Relaxed structures from a DFT study of the reaction OH* → O* + H* (decomposition of an adsorbed fragment; the group's H moves to a surface N atom that is three or more bonds from its site, and its O atom bonds to a surface Ga atom that is two bonds from its site) at two bonded surface atoms (Ga-OH and N-H) on otherwise clean GaN(11-20)

They can include metastable forms, forms that only their symmetry keeps from distorting, and reference structures, such as a clean host or a free molecule. Many lattices were held, and may come from another functional. Learned potentials proposed many of the starting structures, and made any amorphous part.

A slab (40 Ga, 18 H, 40 N and 1 O atoms), relaxed in r2SCAN+rVV10 with the first 32 atoms held:
99
Lattice="11.0051 0 0 0 10.3482 0 0 0 22.5" pbc="T T F"
H 3.844 2.071 6
H 9.347 2.071 6
H 1.658 4.658 6
H 7.161 4.658 6
H 3.844 7.245 6
H 9.347 7.245 6
H 1.658 9.832 6
H 7.161 9.832 6
H 1.394 2.281 6.458
H 6.897 2.281 6.458
H 4.109 4.868 6.458
H 9.611 4.868 6.458
H 1.394 7.455 6.458
H 6.897 7.455 6.458
H 4.109 10.042 6.458
H 9.611 10.042 6.458
Ga 0.917 0 7.284
Ga 6.42 0 7.284
N 0.917 1.949 7.284
N 6.42 1.949 7.284
Ga 4.585 2.587 7.284
Ga 10.088 2.587 7.284
N 4.585 4.536 7.284
N 10.088 4.536 7.284
Ga 0.917 5.174 7.284
Ga 6.42 5.174 7.284
N 0.917 7.123 7.284
N 6.42 7.123 7.284
Ga 4.585 7.761 7.284
Ga 10.088 7.761 7.284
N 4.585 9.71 7.284
N 10.088 9.71 7.284
Ga 3.648 0.026 8.873
Ga 9.149 0.026 8.874
N 3.688 1.975 8.896
N 9.192 1.974 8.895
Ga 1.854 2.615 8.875
Ga 7.357 2.619 8.874
N 1.816 4.562 8.899
N 7.308 4.564 8.903
Ga 3.652 5.201 8.878
Ga 9.144 5.199 8.876
N 3.686 7.147 8.896
N 9.19 7.146 8.894
Ga 1.852 7.788 8.875
Ga 7.356 7.785 8.873
N 1.814 9.736 8.895
N 7.317 9.733 8.891
Ga 0.902 0.031 10.466
Ga 6.414 0.029 10.465
N 0.938 1.984 10.468
N 6.443 1.981 10.464
Ga 4.608 2.611 10.461
Ga 10.099 2.616 10.468
N 4.571 4.563 10.484
N 10.069 4.567 10.469
Ga 0.901 5.207 10.469
Ga 6.417 5.207 10.506
N 0.931 7.158 10.467
N 6.432 7.155 10.453
Ga 4.6 7.795 10.464
Ga 10.091 7.789 10.471
N 4.567 9.747 10.464
N 10.07 9.741 10.463
Ga 3.651 0.023 12.108
Ga 9.153 0.019 12.109
N 3.669 1.983 12.082
N 9.179 1.966 12.081
Ga 1.843 2.616 12.112
Ga 7.363 2.624 12.112
N 1.84 4.566 12.093
N 7.304 4.561 12.1
Ga 3.66 5.222 12.074
Ga 9.13 5.186 12.107
N 3.658 7.149 12.077
N 9.168 7.136 12.081
Ga 1.839 7.792 12.112
Ga 7.334 7.762 12.111
N 1.828 9.739 12.08
N 7.342 9.715 12.062
Ga 6.247 0.102 13.446
Ga 0.71 5.334 13.449
Ga 4.78 7.913 13.444
Ga 0.736 0.155 13.465
Ga 4.792 2.662 13.461
Ga 10.261 2.732 13.469
Ga 10.252 7.913 13.464
N 6.446 1.913 13.638
N 0.94 1.971 13.678
N 4.616 4.544 13.655
N 10.055 4.548 13.675
N 0.927 7.141 13.672
N 6.423 7.148 13.652
N 4.551 9.726 13.667
N 10.069 9.728 13.669
Ga 6.504 5.276 13.776
H 4.133 4.804 14.517
H 8.182 4.625 15.227
O 7.219 4.567 15.274

A slab (40 Ga, 18 H, 40 N and 1 O atoms), relaxed in r2SCAN+rVV10 with the first 32 atoms held:
99
Lattice="11.0051 0 0 0 10.3482 0 0 0 22.5" pbc="T T F"
H 3.844 2.071 6
H 9.347 2.071 6
H 1.658 4.658 6
H 7.161 4.658 6
H 3.844 7.245 6
H 9.347 7.245 6
H 1.658 9.832 6
H 7.161 9.832 6
H 1.394 2.281 6.458
H 6.897 2.281 6.458
H 4.109 4.868 6.458
H 9.611 4.868 6.458
H 1.394 7.455 6.458
H 6.897 7.455 6.458
H 4.109 10.042 6.458
H 9.611 10.042 6.458
Ga 0.917 0 7.284
Ga 6.42 0 7.284
N 0.917 1.949 7.284
N 6.42 1.949 7.284
Ga 4.585 2.587 7.284
Ga 10.088 2.587 7.284
N 4.585 4.536 7.284
N 10.088 4.536 7.284
Ga 0.917 5.174 7.284
Ga 6.42 5.174 7.284
N 0.917 7.123 7.284
N 6.42 7.123 7.284
Ga 4.585 7.761 7.284
Ga 10.088 7.761 7.284
N 4.585 9.71 7.284
N 10.088 9.71 7.284
Ga 3.648 0.027 8.872
Ga 9.149 0.026 8.874
N 3.688 1.975 8.895
N 9.191 1.973 8.895
Ga 1.854 2.616 8.874
Ga 7.358 2.62 8.876
N 1.816 4.563 8.897
N 7.305 4.565 8.905
Ga 3.652 5.202 8.875
Ga 9.14 5.199 8.873
N 3.687 7.148 8.896
N 9.19 7.147 8.894
Ga 1.852 7.788 8.875
Ga 7.357 7.785 8.876
N 1.816 9.736 8.894
N 7.317 9.734 8.893
Ga 0.904 0.031 10.464
Ga 6.415 0.027 10.468
N 0.937 1.984 10.465
N 6.445 1.98 10.472
Ga 4.609 2.613 10.457
Ga 10.098 2.617 10.469
N 4.574 4.565 10.476
N 10.061 4.567 10.462
Ga 0.892 5.206 10.463
Ga 6.418 5.209 10.513
N 0.931 7.158 10.466
N 6.437 7.158 10.462
Ga 4.604 7.798 10.462
Ga 10.092 7.789 10.472
N 4.57 9.748 10.461
N 10.071 9.742 10.463
Ga 3.656 0.018 12.105
Ga 9.158 0.017 12.11
N 3.675 1.977 12.075
N 9.18 1.964 12.086
Ga 1.847 2.618 12.106
Ga 7.367 2.627 12.111
N 1.839 4.566 12.074
N 7.304 4.562 12.111
Ga 3.648 5.229 12.054
Ga 9.132 5.187 12.112
N 9.17 7.139 12.084
N 3.665 7.157 12.076
Ga 1.844 7.795 12.109
Ga 7.337 7.76 12.126
N 1.833 9.74 12.076
N 7.341 9.72 12.074
Ga 0.726 5.337 13.442
Ga 4.79 7.907 13.449
Ga 6.255 0.119 13.456
Ga 0.74 0.154 13.462
Ga 4.777 2.673 13.453
Ga 10.276 2.739 13.464
Ga 10.26 7.907 13.468
N 4.58 4.547 13.625
N 10.081 4.547 13.645
N 6.451 1.943 13.673
N 0.951 1.968 13.672
N 0.941 7.145 13.671
N 6.432 7.135 13.674
N 4.567 9.725 13.661
N 10.074 9.724 13.668
Ga 6.489 5.267 13.789
H 4.124 4.812 14.498
H 7.123 3.552 15.186
O 7.072 4.509 15.319

A slab (40 Ga, 18 H, 40 N and 1 O atoms), relaxed in r2SCAN+rVV10 with the first 32 atoms held:
99
Lattice="11.0051 0 0 0 10.3482 0 0 0 22.5" pbc="T T F"
H 3.844 2.071 6
H 9.347 2.071 6
H 1.658 4.658 6
H 7.161 4.658 6
H 3.844 7.245 6
H 9.347 7.245 6
H 1.658 9.832 6
H 7.161 9.832 6
H 1.394 2.281 6.458
H 6.897 2.281 6.458
H 4.109 4.868 6.458
H 9.611 4.868 6.458
H 1.394 7.455 6.458
H 6.897 7.455 6.458
H 4.109 10.042 6.458
H 9.611 10.042 6.458
Ga 0.917 0 7.284
Ga 6.42 0 7.284
N 0.917 1.949 7.284
N 6.42 1.949 7.284
Ga 4.585 2.587 7.284
Ga 10.088 2.587 7.284
N 4.585 4.536 7.284
N 10.088 4.536 7.284
Ga 0.917 5.174 7.284
Ga 6.42 5.174 7.284
N 0.917 7.123 7.284
N 6.42 7.123 7.284
Ga 4.585 7.761 7.284
Ga 10.088 7.761 7.284
N 4.585 9.71 7.284
N 10.088 9.71 7.284
Ga 3.653 0.04 8.879
Ga 9.155 0.025 8.874
N 3.706 1.985 8.923
N 9.201 1.971 8.9
Ga 1.869 2.616 8.88
Ga 7.36 2.616 8.871
N 1.807 4.564 8.891
N 7.295 4.56 8.908
Ga 3.644 5.201 8.856
Ga 9.128 5.195 8.869
N 9.186 7.143 8.892
N 3.684 7.151 8.887
Ga 1.851 7.793 8.872
Ga 7.355 7.779 8.877
N 1.821 9.74 8.895
N 7.322 9.728 8.888
N 4.554 4.559 10.444
Ga 0.856 5.207 10.441
Ga 4.595 7.824 10.445
Ga 0.922 0.042 10.471
Ga 6.414 0.014 10.456
N 0.983 1.989 10.493
N 6.449 1.965 10.465
Ga 4.603 2.609 10.537
Ga 10.139 2.613 10.464
N 10.033 4.559 10.46
Ga 6.39 5.196 10.512
N 6.422 7.145 10.46
N 0.923 7.163 10.458
Ga 10.089 7.787 10.466
N 10.085 9.741 10.46
N 4.566 9.774 10.481
Ga 3.554 5.26 11.943
Ga 7.406 2.615 12.027
N 1.77 4.559 12.034
N 3.636 7.183 12.017
N 7.362 9.658 12.036
Ga 9.164 0.007 12.097
N 9.211 1.957 12.071
N 7.266 4.54 12.13
Ga 9.104 5.168 12.117
N 9.175 7.118 12.081
Ga 7.34 7.7 12.118
Ga 1.832 7.824 12.097
N 1.85 9.769 12.093
Ga 3.68 0.074 12.165
N 3.8 2.034 12.249
Ga 1.932 2.619 12.163
Ga 0.7 5.341 13.417
Ga 4.77 7.821 13.417
Ga 6.271 10.287 13.441
Ga 0.736 0.165 13.468
Ga 10.298 2.744 13.454
N 4.381 4.717 13.515
Ga 10.257 7.908 13.461
N 6.544 1.775 13.577
N 0.961 1.973 13.693
N 10.05 4.547 13.666
N 0.937 7.146 13.659
N 6.446 7.095 13.704
N 4.574 9.642 13.679
N 10.069 9.725 13.666
Ga 4.976 2.917 13.782
Ga 6.346 5.216 13.828
H 7.001 2.173 14.41
H 3.939 5.018 14.384
O 6.23 3.829 15.018

A slab (40 Ga, 18 H, 40 N and 1 O atoms), relaxed in r2SCAN+rVV10 with the first 32 atoms held:
99
Lattice="11.0051 0 0 0 10.3482 0 0 0 22.5" pbc="T T F"
H 3.844 2.071 6
H 9.347 2.071 6
H 1.658 4.658 6
H 7.161 4.658 6
H 3.844 7.245 6
H 9.347 7.245 6
H 1.658 9.832 6
H 7.161 9.832 6
H 1.394 2.281 6.458
H 6.897 2.281 6.458
H 4.109 4.868 6.458
H 9.611 4.868 6.458
H 1.394 7.455 6.458
H 6.897 7.455 6.458
H 4.109 10.042 6.458
H 9.611 10.042 6.458
Ga 0.917 0 7.284
Ga 6.42 0 7.284
N 0.917 1.949 7.284
N 6.42 1.949 7.284
Ga 4.585 2.587 7.284
Ga 10.088 2.587 7.284
N 4.585 4.536 7.284
N 10.088 4.536 7.284
Ga 0.917 5.174 7.284
Ga 6.42 5.174 7.284
N 0.917 7.123 7.284
N 6.42 7.123 7.284
Ga 4.585 7.761 7.284
Ga 10.088 7.761 7.284
N 4.585 9.71 7.284
N 10.088 9.71 7.284
Ga 3.646 0.039 8.877
Ga 9.15 0.033 8.874
N 3.701 1.978 8.885
N 9.181 1.978 8.888
Ga 1.864 2.601 8.884
Ga 7.349 2.622 8.876
N 1.815 4.555 8.894
N 7.31 4.572 8.909
Ga 3.65 5.187 8.876
Ga 9.146 5.201 8.87
N 3.688 7.137 8.892
N 9.19 7.15 8.899
Ga 1.857 7.789 8.871
Ga 7.358 7.79 8.867
N 1.812 9.732 8.899
N 7.315 9.734 8.895
Ga 6.39 0.052 10.448
Ga 4.591 7.798 10.446
Ga 0.904 0.04 10.473
N 0.923 1.984 10.466
N 6.441 1.996 10.475
Ga 4.573 2.588 10.528
Ga 10.105 2.615 10.456
N 4.579 4.556 10.464
N 10.063 4.572 10.458
Ga 0.906 5.188 10.465
Ga 6.402 5.196 10.5
N 0.943 7.146 10.464
N 6.433 7.155 10.478
Ga 10.117 7.8 10.458
N 4.562 9.734 10.471
N 10.06 9.747 10.472
Ga 7.398 7.843 12.007
Ga 3.616 0.111 12.103
Ga 9.142 0.054 12.115
N 3.671 1.979 12.052
N 9.167 1.995 12.061
Ga 1.903 2.585 12.139
Ga 7.34 2.635 12.101
N 1.827 4.549 12.082
N 7.3 4.604 12.13
Ga 3.663 5.107 12.07
Ga 9.151 5.19 12.093
N 3.686 7.087 12.068
N 9.178 7.149 12.082
Ga 1.858 7.776 12.1
N 1.818 9.714 12.089
N 7.314 9.758 12.066
Ga 6.164 0.172 13.413
Ga 0.724 5.318 13.44
Ga 10.3 7.921 13.448
Ga 4.685 7.955 13.383
Ga 0.725 0.159 13.461
Ga 10.25 2.748 13.458
N 6.635 1.877 13.721
N 0.909 1.967 13.676
N 4.61 4.648 13.677
N 10.055 4.567 13.66
N 0.958 7.129 13.671
N 6.452 7.249 13.666
N 4.522 9.731 13.683
N 10.051 9.722 13.668
Ga 6.527 5.352 13.758
Ga 5.618 3.165 14.473
H 4.161 5.108 14.473
H 6.887 7.687 14.478
O 6.698 4.394 15.307
